Relaxed point defects in Mg3CdS4 (P-43m)

Each is one defect in a periodic cell, named by the atoms that it adds and removes. Nearby atoms may have rearranged, and its site needn't be the most stable one. Unless it was free, the lattice is the bulk crystal's, which may come from another functional.

Ag in place of one Mg atom (AgCd6Mg17S24, charge -1), relaxed in r2SCAN:
48
Lattice="-5.7138 -5.7138 5.7138 -5.7138 5.7138 5.7138 -5.7138 0 -11.4276" pbc="T T T"
Mg -8.563 0.001 -8.556
S -7.245 1.416 -7.132
Mg -8.577 -2.865 -5.703
Cd -11.432 -0.003 -5.703
Cd -5.746 0.005 -5.73
Mg -8.56 2.851 -5.722
S -9.891 -4.306 -4.298
S -7.182 -1.476 -4.227
S -9.963 1.484 -4.24
Ag -11.421 -2.833 -2.865
Mg -14.271 0.004 -2.863
Mg -2.856 -0.01 -2.858
Mg -11.427 2.864 -2.856
Mg -5.73 -2.86 -2.845
Mg -8.58 0.003 -2.85
S -7.18 -4.256 -1.453
S -4.249 -1.473 -1.464
S -12.888 1.482 -1.471
S -7.168 1.482 -1.469
S -9.954 4.241 -1.458
S -9.882 -1.402 -1.399
Mg -8.579 -2.849 0.003
Cd -17.107 0 0.012
Cd -11.414 -0.006 -0.013
Cd -5.724 -0.004 0.001
Mg -8.573 2.852 0.001
S -9.953 -4.266 1.469
S -12.883 -1.473 1.47
S -7.174 -1.47 1.487
S -9.96 1.486 1.488
S -4.244 1.458 1.454
S -7.175 4.242 1.462
Mg -11.42 -2.862 2.837
Mg -14.287 -0.002 2.846
Mg -5.696 2.855 2.845
Mg -5.719 -2.863 2.879
Mg -8.568 0.008 2.858
S -7.187 -4.267 4.246
S -9.962 -1.472 4.228
S -4.252 -1.474 4.244
S -7.179 1.487 4.228
S -4.24 4.236 4.225
Mg -8.558 -2.849 5.714
Cd -11.411 -0.004 5.712
Mg -8.566 2.852 5.716
S -7.254 -1.398 7.112
S -9.971 1.483 7.185
S -7.185 4.242 7.174

Ag in place of one Mg atom (AgCd6Mg17S24, charge +1, atomic moments summing to 1.4 μB), relaxed in r2SCAN:
48
Lattice="-5.7138 -5.7138 5.7138 -5.7138 5.7138 5.7138 -5.7138 0 -11.4276" pbc="T T T"
S -7.189 -1.452 -9.943
S -9.966 -1.476 -7.17
S -7.272 1.49 -7.178
Cd -5.666 0.04 -5.752
Mg -8.502 -2.816 -5.749
Cd -11.428 -0.031 -5.696
Mg -8.635 2.9 -5.677
S -7.127 -1.44 -4.284
S -9.864 -4.226 -4.246
S -9.979 1.454 -4.241
Ag -11.427 -2.892 -2.859
Mg -8.518 0.021 -2.914
Mg -2.854 0.004 -2.856
Mg -11.426 2.869 -2.858
Mg -5.706 2.852 -2.853
Mg -14.334 0.023 -2.801
S -7.128 -4.242 -1.479
S -9.882 -1.49 -1.498
S -4.23 -1.469 -1.473
S -12.872 1.456 -1.473
S -7.185 1.467 -1.48
S -9.947 4.259 -1.486
Mg -8.505 -2.904 0.013
Cd -11.423 -0.03 -0.02
Cd -5.72 -0.011 -0.021
Mg -8.562 2.862 -0.011
S -9.943 1.438 1.433
S -9.95 -4.232 1.459
S -12.883 -1.476 1.457
S -7.176 -1.467 1.464
S -4.295 1.472 1.48
S -7.19 4.247 1.473
Mg -2.917 -0.009 2.822
Mg -11.387 2.857 2.833
Mg -5.719 -2.859 2.854
Mg -14.217 -0.011 2.892
Mg -8.57 -0.017 2.857
Mg -5.753 2.856 2.881
S -9.961 -1.469 4.249
S -7.187 -4.23 4.257
S -7.196 1.436 4.282
S -4.297 4.273 4.283
Mg -8.632 -2.901 5.704
Cd -11.413 -0.011 5.733
Mg -8.575 2.86 5.727
Cd -5.754 -5.672 5.75
S -7.257 -1.485 7.213
S -9.955 1.47 7.195

Ag in place of one Mg atom (AgCd6Mg17S24, charge +3), relaxed in r2SCAN:
48
Lattice="-5.7138 -5.7138 5.7138 -5.7138 5.7138 5.7138 -5.7138 0 -11.4276" pbc="T T T"
S -9.917 4.169 -7.22
S -7.387 1.223 -6.965
Mg -8.349 -2.572 -5.935
Cd -5.661 -0.151 -5.616
Mg -8.691 2.829 -5.604
S -7.169 -1.557 -4.157
S -10.004 1.4 -4.195
S -12.867 4.185 -4.245
S -11.56 -2.894 -3.943
Mg -2.855 -0.015 -2.962
Mg -8.497 0.036 -2.896
Mg -14.303 0.021 -2.769
Mg -11.433 2.79 -2.847
Ag -11.42 -2.911 -1.578
S -4.172 -1.444 -1.489
S -7.147 1.486 -1.506
S -12.895 1.431 -1.412
S -9.979 4.158 -1.445
S -9.758 -1.314 -1.278
Cd -5.682 0 -0.072
Mg -8.53 2.786 0.023
Mg -8.392 -2.882 0.062
Cd -11.387 0.103 0.123
S -9.942 -4.237 1.362
S -12.854 -1.53 1.406
S -4.217 1.473 1.398
S -7.155 4.255 1.404
S -7.061 -1.46 1.463
S -9.882 1.467 1.528
Mg -2.872 -0.013 2.702
Mg -5.704 2.83 2.738
Mg -11.363 -2.909 2.818
Mg -5.625 -2.9 2.766
Mg -8.49 -0.046 2.832
Mg -11.328 2.826 2.91
Mg -13.91 -0.397 3.221
S -7.15 -4.239 4.137
S -9.936 -1.477 4.17
S -4.231 -1.454 4.163
S -12.84 1.446 4.237
S -7.17 1.51 4.176
Cd -6.034 5.386 5.361
Cd -5.6 0.153 5.521
Mg -8.644 -2.954 5.563
Cd -11.339 -0.04 5.704
Mg -8.567 2.823 5.679
S -7.167 -1.433 6.969
S -9.86 1.394 7.158

Ag in place of one Mg atom (AgCd6Mg17S24, atomic moments summing to 0.7 μB), relaxed in r2SCAN:
48
Lattice="-5.7138 -5.7138 5.7138 -5.7138 5.7138 5.7138 -5.7138 0 -11.4276" pbc="T T T"
S -7.167 -1.432 -9.949
S -9.921 -1.446 -7.203
S -7.253 1.525 -7.107
Mg -8.5 -2.834 -5.776
Cd -11.421 -5.666 -5.706
Cd -5.714 0.047 -5.725
Mg -8.636 2.885 -5.651
S -9.882 -4.194 -4.321
S -7.153 -1.463 -4.261
S -9.989 1.429 -4.221
Ag -11.426 -2.847 -2.857
Mg -14.275 -0.045 -2.852
Mg -8.578 -0.046 -2.861
Mg -2.855 -0.022 -2.857
Mg -11.425 2.866 -2.857
Mg -5.747 2.852 -2.865
S -4.236 -1.48 -1.458
S -12.861 1.429 -1.494
S -7.207 1.452 -1.478
S -9.968 4.28 -1.479
S -7.152 -4.237 -1.449
S -9.886 -1.516 -1.385
Cd -11.417 -0.042 0.003
Cd -5.727 -0.01 -0.013
Mg -8.583 2.864 -0.021
Mg -8.517 -2.891 0.068
S -9.96 -4.251 1.497
S -7.152 -1.465 1.502
S -12.926 -1.445 1.49
S -9.953 1.463 1.455
S -4.272 1.476 1.45
S -7.186 4.235 1.457
Mg -2.848 0.058 2.841
Mg -5.678 -2.86 2.866
Mg -8.569 0.002 2.858
Mg -14.288 0.058 2.872
Mg -11.412 2.854 2.853
Mg -5.727 2.853 2.862
S -7.178 -4.25 4.217
S -9.986 -1.468 4.212
S -7.185 1.461 4.262
S -4.272 4.249 4.26
Mg -8.621 -2.891 5.648
Cd -11.409 -0.009 5.726
Cd -5.717 -0.045 5.71
Mg -8.554 2.864 5.736
S -7.253 -1.514 7.101
S -9.932 1.453 7.194

Ag in place of one Mg atom (AgCd6Mg17S24, charge +2, atomic moments summing to 0.7 μB), relaxed in r2SCAN:
48
Lattice="-5.7138 -5.7138 5.7138 -5.7138 5.7138 5.7138 -5.7138 0 -11.4276" pbc="T T T"
S -7.216 -1.489 -9.851
S -7.259 1.494 -7.101
S -10.023 4.247 -7.114
Cd -5.593 0.094 -5.804
Mg -8.475 -2.646 -5.741
Mg -8.686 2.83 -5.643
S -6.958 -1.428 -4.312
S -10.025 1.377 -4.192
S -9.573 -3.814 -3.771
Mg -8.465 -0.065 -3.037
Mg -2.841 0.028 -2.897
Mg -5.733 2.785 -2.878
Mg -11.4 2.844 -2.811
Ag -12.024 -2.416 -2.746
S -9.66 -2.409 -2.231
S -7.23 1.377 -1.523
S -9.916 4.237 -1.48
S -4.152 -1.403 -1.429
S -12.952 1.495 -1.439
Mg -8.35 -3.092 -0.014
Cd -5.721 -0.011 -0.018
Mg -8.513 2.843 -0.041
Cd -11.748 0.315 0.356
S -9.911 -4.206 1.43
S -7.233 -1.467 1.395
S -9.882 1.461 1.439
S -12.94 -1.513 1.476
S -4.302 1.463 1.481
S -7.181 4.237 1.466
Mg -5.758 -2.765 2.858
Mg -8.588 -0.055 2.861
Mg -2.912 0.049 2.869
Mg -5.76 2.834 2.865
Mg -11.251 2.911 2.878
Mg -14.108 -0.052 3.041
S -7.197 -4.189 4.243
S -10.009 -1.525 4.178
S -7.258 1.477 4.249
S -4.287 -1.413 4.284
S -12.602 1.396 4.25
Cd -6.067 5.49 5.533
Mg -8.707 -2.909 5.662
Cd -5.804 0.022 5.699
Cd -11.281 -0.098 5.81
Mg -8.608 2.839 5.77
S -7.55 -1.28 7.041
S -10.028 1.545 7.244
Mg -8.738 0.09 8.649
